Relaxed structures: Fm-3m Pt(111) on P-62m Pd2Ge(10-10)

10 cells of Pt(111) on 3 of Pd2Ge(10-10), with [2-31] along [1-213]; the film is strained by +5.0% and −1.0% in the plane and −2.4% along its normal. The learned potential PET-MAD placed the film on the substrate, for up to three pairs of terminations. DFT then relaxed up to 6 Å on each side of the interface, with the rest of the substrate held and the rest of the film rigid, and the same atoms of each slab alone.

The interface (Ge18Pd36Pt60), relaxed in r2SCAN+rVV10:
114
Lattice="3.4846 6.6682 0 -6.9693 6.6682 0 0 0 36" pbc="T T F"
Pd -0.004 1.723 6.502
Pd -3.489 8.391 6.502
Pd -0.004 8.391 6.502
Ge -5.229 6.642 6.694
Ge -1.745 6.642 6.694
Ge 1.74 6.642 6.694
Pd -1.746 4.176 6.953
Pd 1.739 4.176 6.953
Pd -1.746 10.845 6.953
Ge -3.487 3.364 8.491
Ge -0.003 3.364 8.491
Pd -3.487 5.938 8.516
Pd -0.002 5.938 8.516
Ge -3.487 10.033 8.491
Pd -3.487 12.606 8.516
Pd -5.23 8.257 8.664
Pd -1.746 8.257 8.664
Pd 1.739 8.257 8.664
Pd -1.745 4.229 10.082
Pd 1.74 4.229 10.082
Pd -1.745 10.897 10.082
Ge -5.225 6.655 10.496
Ge -1.74 6.655 10.496
Ge 1.744 6.655 10.496
Pd -0.001 2.068 10.867
Pd -3.485 8.736 10.867
Pd -0.001 8.736 10.867
Pd -3.505 5.436 12.001
Pd -0.011 5.44 11.975
Pd -3.451 12.071 12.032
Ge -1.762 3.292 12.342
Ge -5.229 9.969 12.348
Ge -1.746 10.013 12.394
Pd 1.765 7.546 12.812
Pd -5.187 7.578 12.844
Pd -1.765 7.593 12.827
Pd -1.75 4.86 14.138
Pd 1.713 4.844 14.165
Ge -6.948 6.647 14.338
Ge 0.005 6.641 14.329
Pd 0.028 9.24 14.338
Pd -1.685 11.519 14.29
Pd -0.004 2.566 14.378
Ge -3.457 6.734 14.425
Pd -3.451 9.274 14.527
Pd -5.283 7.424 16.043
Pd 1.744 7.443 15.976
Pd -1.582 7.5 16.002
Ge -1.884 3.223 16.216
Ge 1.682 3.286 16.244
Pd -0.103 5.008 16.31
Pd -3.344 5.218 16.339
Pd -3.598 11.779 16.295
Ge -1.73 9.978 16.462
Pt -0.098 0.294 18.362
Pt -0.782 2.966 18.353
Pt -3.53 3.518 18.406
Pt 1.499 4.956 18.427
Pt 0.497 7.514 18.357
Pt -5.027 8.904 18.411
Pt -1.566 5.654 18.457
Pt -4.351 6.291 18.52
Pt -2.288 8.258 18.462
Pt -2.744 10.902 18.599
Pt -1.314 1.368 20.601
Pt 0.116 6.024 20.642
Pt 0.785 3.381 20.659
Pt -1.97 4.041 20.669
Pt -2.687 6.71 20.704
Pt -5.513 7.374 20.694
Pt -0.598 8.688 20.669
Pt -3.419 9.357 20.734
Pt -4.055 12.049 20.71
Pt -4.706 4.703 20.755
Pt 0.262 1.818 22.866
Pt -2.491 2.483 22.857
Pt -0.392 4.492 22.882
Pt -3.17 5.149 22.912
Pt -5.991 5.815 22.914
Pt 1.676 6.496 22.877
Pt -1.097 7.149 22.883
Pt -3.914 7.804 22.897
Pt -1.798 9.809 22.891
Pt -4.602 10.485 22.901
Pt -0.229 0.26 25.067
Pt -0.926 2.927 25.067
Pt -3.714 3.594 25.067
Pt 1.165 4.928 25.067
Pt -1.623 5.595 25.067
Pt -4.41 6.261 25.067
Pt 0.468 7.595 25.067
Pt -2.32 8.262 25.067
Pt -5.107 8.929 25.067
Pt -3.017 10.929 25.067
Pt -1.423 1.369 27.255
Pt 0.668 3.37 27.255
Pt -2.12 4.037 27.255
Pt -4.908 4.704 27.255
Pt 2.758 5.37 27.255
Pt -0.029 6.037 27.255
Pt -2.817 6.704 27.255
Pt -5.605 7.371 27.255
Pt -0.726 8.704 27.255
Pt -3.514 9.371 27.255
Pt 0.17 1.811 29.484
Pt -0.527 4.478 29.484
Pt -3.314 5.145 29.484
Pt 1.564 6.479 29.484
Pt -1.224 7.146 29.484
Pt -4.011 7.812 29.484
Pt 0.867 9.146 29.484
Pt -1.92 9.813 29.484
Pt -4.708 10.48 29.484
Pt -2.617 12.48 29.484

The strained slab of Fm-3m Pt(111) alone (Pt60), relaxed in r2SCAN+rVV10:
60
Lattice="3.4846 6.6682 0 -6.9693 6.6682 0 0 0 25.6" pbc="T T F"
Pt -0.028 0.278 7.33
Pt -0.726 2.944 7.33
Pt -3.513 3.612 7.331
Pt 1.366 4.946 7.33
Pt -1.421 5.612 7.33
Pt -4.21 6.279 7.329
Pt 0.667 7.612 7.33
Pt -2.122 8.278 7.33
Pt -4.908 8.946 7.33
Pt -2.814 10.947 7.33
Pt -1.248 1.371 9.55
Pt 0.844 3.371 9.549
Pt -1.944 4.038 9.55
Pt 0.146 6.039 9.55
Pt -2.641 6.705 9.55
Pt -5.429 7.372 9.55
Pt -0.552 8.706 9.549
Pt -3.339 9.373 9.549
Pt -4.035 12.04 9.55
Pt -4.732 4.705 9.55
Pt 0.325 1.811 11.724
Pt -2.463 2.478 11.724
Pt -0.372 4.478 11.724
Pt -3.159 5.145 11.724
Pt -5.947 5.812 11.724
Pt 1.719 6.479 11.724
Pt -1.069 7.146 11.724
Pt -3.856 7.813 11.724
Pt -1.766 9.813 11.724
Pt -4.553 10.48 11.724
Pt -0.184 0.256 13.895
Pt -0.881 2.924 13.895
Pt -3.668 3.59 13.895
Pt 1.21 4.924 13.895
Pt -1.577 5.591 13.895
Pt -4.365 6.258 13.895
Pt 0.513 7.591 13.895
Pt -2.275 8.258 13.895
Pt -5.062 8.925 13.895
Pt -2.971 10.925 13.895
Pt -1.378 1.366 16.083
Pt 0.713 3.366 16.083
Pt -2.075 4.033 16.083
Pt -4.863 4.7 16.083
Pt 2.804 5.367 16.083
Pt 0.016 6.034 16.083
Pt -2.772 6.7 16.083
Pt -5.56 7.367 16.083
Pt -0.681 8.701 16.083
Pt -3.469 9.368 16.083
Pt 0.216 1.807 18.312
Pt -2.572 2.474 18.312
Pt -0.481 4.475 18.312
Pt -3.269 5.141 18.312
Pt -6.057 5.808 18.312
Pt 1.609 6.475 18.312
Pt -1.178 7.142 18.312
Pt -3.966 7.809 18.312
Pt -1.875 9.809 18.312
Pt -4.663 10.476 18.312

The interface (Ge18Pd36Pt60), relaxed in r2SCAN+rVV10:
114
Lattice="3.4846 6.6682 0 -6.9693 6.6682 0 0 0 38.4" pbc="T T F"
Pd -5.231 7.569 7.621
Pd -1.746 7.569 7.621
Pd 1.739 7.569 7.621
Ge -1.744 3.347 7.99
Ge 1.74 3.347 7.99
Ge -1.744 10.015 7.99
Pd -3.489 5.309 8.369
Pd -0.005 5.309 8.369
Pd -3.489 11.977 8.369
Pd -0.001 2.091 9.516
Pd -3.486 8.759 9.516
Pd -0.001 8.759 9.516
Ge -5.229 6.678 9.825
Ge -1.745 6.678 9.825
Ge 1.74 6.678 9.825
Pd -1.744 4.237 10.308
Pd 1.74 4.237 10.308
Pd -1.744 10.905 10.308
Ge -0.001 3.329 11.808
Pd -3.485 5.981 11.817
Pd -0.001 5.981 11.817
Pd -5.228 8.216 11.768
Pd -1.744 8.216 11.768
Pd 1.741 8.216 11.768
Ge -3.485 9.997 11.808
Ge -0.001 9.997 11.808
Pd -3.485 12.649 11.817
Pd -1.743 4.245 13.345
Pd 1.738 4.232 13.343
Pd -1.742 10.887 13.341
Ge -5.221 6.664 13.697
Ge -1.769 6.694 13.737
Ge 1.733 6.71 13.71
Pd -3.505 8.674 14.049
Pd -0.001 2.026 14.056
Pd -0.005 8.71 14.111
Pd 0.025 5.545 15.199
Pd -3.5 12.152 15.193
Pd -3.501 5.361 15.293
Ge -1.596 3.417 15.638
Ge -1.897 9.997 15.61
Ge -5.192 10.056 15.634
Pd -5.231 7.544 16.024
Pd -1.791 7.565 16.092
Pd 1.779 7.624 16.077
Pd -0.004 9.524 17.186
Pd 0.112 2.764 17.41
Pd -1.598 5.046 17.462
Pd 1.781 5.054 17.468
Pd -3.61 9.257 17.455
Pd -1.875 11.542 17.477
Ge -3.51 6.583 17.636
Ge 0.028 0.166 17.675
Ge 0.062 7.034 17.769
Pt -3.608 4.787 19.605
Pt -1.621 6.837 19.623
Pt -4.367 7.529 19.68
Pt 0.553 8.79 19.723
Pt -2.177 9.572 19.7
Pt -5.092 10.118 19.727
Pt -0.216 1.448 19.77
Pt -0.839 4.065 19.794
Pt 1.115 6.115 19.834
Pt -3.097 12.144 19.761
Pt -2.107 5.246 21.932
Pt -4.877 5.915 21.91
Pt -2.764 7.94 21.925
Pt -0.673 9.943 21.946
Pt -1.404 2.555 22.013
Pt 0.688 4.541 22.017
Pt 2.759 6.568 22.025
Pt -0.05 7.25 22.006
Pt -5.553 8.564 21.973
Pt -3.487 10.572 21.964
Pt -3.307 6.355 24.139
Pt 0.178 3.004 24.193
Pt -2.62 3.694 24.18
Pt 2.27 5.006 24.184
Pt -0.538 5.677 24.18
Pt -6.08 7.014 24.167
Pt 1.555 7.683 24.191
Pt -1.232 8.366 24.175
Pt -3.997 9.014 24.173
Pt -1.907 11.032 24.153
Pt -0.343 1.458 26.354
Pt 1.747 3.458 26.354
Pt -1.04 4.125 26.354
Pt -3.828 4.792 26.354
Pt 1.05 6.126 26.354
Pt -1.737 6.793 26.354
Pt -4.525 7.459 26.354
Pt 0.353 8.793 26.354
Pt -2.434 9.46 26.354
Pt -3.131 12.127 26.354
Pt -1.538 2.567 28.542
Pt 0.553 4.568 28.542
Pt -2.235 5.235 28.542
Pt -5.022 5.901 28.542
Pt 2.644 6.568 28.542
Pt -0.144 7.235 28.542
Pt -2.932 7.902 28.542
Pt -5.719 8.569 28.542
Pt -0.841 9.902 28.542
Pt -3.629 10.569 28.542
Pt 0.056 3.009 30.771
Pt -2.732 3.676 30.771
Pt 2.147 5.009 30.771
Pt -0.641 5.676 30.771
Pt -3.429 6.343 30.771
Pt -6.216 7.01 30.771
Pt 1.45 7.677 30.771
Pt -1.338 8.343 30.771
Pt -4.126 9.01 30.771
Pt -2.035 11.011 30.771

The interface (Ge18Pd36Pt60), relaxed in r2SCAN+rVV10:
114
Lattice="3.4846 6.6682 0 -6.9693 6.6682 0 0 0 36" pbc="T T F"
Ge 0 0.129 6.504
Ge -3.484 6.798 6.504
Ge 0 6.798 6.504
Pd -5.228 5.047 6.596
Pd -1.743 5.047 6.596
Pd 1.742 5.047 6.596
Pd 0 2.725 6.849
Pd -3.484 9.393 6.849
Pd 0 9.393 6.849
Pd -5.228 7.569 8.073
Pd -1.743 7.569 8.073
Pd 1.741 7.569 8.073
Ge -1.743 3.393 8.459
Ge 1.742 3.393 8.459
Ge -1.743 10.061 8.459
Pd -3.485 5.433 8.854
Pd -0.001 5.433 8.854
Pd -3.485 12.101 8.854
Pd -0.001 1.993 10.064
Pd -3.485 8.662 10.064
Pd -0.001 8.662 10.064
Ge -5.228 6.673 10.389
Ge -1.743 6.673 10.389
Ge 1.742 6.673 10.389
Pd -1.743 4.216 10.767
Pd 1.742 4.216 10.767
Pd -1.743 10.884 10.767
Pd 1.811 8.215 12.239
Ge -0.001 3.369 12.328
Pd -3.532 5.926 12.29
Pd 0.004 5.967 12.338
Pd -5.217 8.229 12.348
Pd -1.787 8.206 12.321
Ge -0.018 9.972 12.293
Ge -3.462 10.011 12.4
Pd -3.411 12.563 12.355
Pd -1.817 4.25 13.844
Pd 1.707 4.225 13.899
Pd -1.665 10.816 14.057
Ge -5.137 6.606 14.213
Ge -1.745 6.647 14.218
Ge 1.887 6.654 14.154
Pd 0.134 8.56 14.392
Pd -0.092 2.127 14.553
Pd -3.464 8.673 14.677
Pd -3.587 11.93 15.897
Pd -3.37 5.55 15.95
Pd -0.278 5.026 16.052
Ge -2.143 3.287 16.192
Ge 1.607 3.439 16.27
Pd -5.455 7.561 16.34
Pd 1.758 7.487 16.376
Pd -1.366 7.6 16.365
Ge -1.953 10.024 16.462
Pt -3.655 3.816 18.216
Pt -0.905 3.14 18.316
Pt 1.309 5.203 18.296
Pt -1.632 5.821 18.422
Pt -0.137 0.452 18.492
Pt -4.346 6.477 18.495
Pt 0.356 7.794 18.535
Pt -5.126 9.168 18.494
Pt -2.914 11.179 18.459
Pt -2.436 8.51 18.557
Pt -1.417 1.595 20.645
Pt -2.141 4.239 20.636
Pt 0.623 3.605 20.66
Pt -4.88 4.916 20.697
Pt 2.724 5.585 20.674
Pt -0.045 6.23 20.669
Pt -2.794 6.912 20.721
Pt -5.593 7.578 20.712
Pt -0.735 8.95 20.702
Pt -3.551 9.613 20.744
Pt 0.14 2.032 22.877
Pt -2.626 2.707 22.869
Pt -0.547 4.703 22.879
Pt -3.327 5.359 22.896
Pt -6.14 6.03 22.902
Pt 1.534 6.714 22.88
Pt -1.24 7.372 22.902
Pt -4.04 8.026 22.903
Pt -1.942 10.042 22.888
Pt -4.75 10.709 22.893
Pt -0.368 0.48 25.069
Pt -1.065 3.147 25.069
Pt -3.853 3.814 25.069
Pt 1.025 5.147 25.069
Pt -1.762 5.814 25.069
Pt -4.55 6.481 25.069
Pt 0.328 7.815 25.069
Pt -2.459 8.481 25.069
Pt -5.247 9.148 25.069
Pt -3.156 11.149 25.069
Pt -1.563 1.589 27.256
Pt 0.528 3.59 27.256
Pt -2.26 4.256 27.256
Pt -5.048 4.923 27.256
Pt 2.619 5.59 27.256
Pt -0.169 6.257 27.256
Pt -2.957 6.924 27.256
Pt -5.744 7.59 27.256
Pt -0.866 8.924 27.256
Pt -3.654 9.591 27.256
Pt 0.031 2.031 29.485
Pt -2.757 2.697 29.485
Pt -0.666 4.698 29.485
Pt -3.454 5.365 29.485
Pt -6.242 6.031 29.485
Pt 1.425 6.698 29.485
Pt -1.363 7.365 29.485
Pt -4.151 8.032 29.485
Pt -2.06 10.033 29.485
Pt -4.848 10.699 29.485
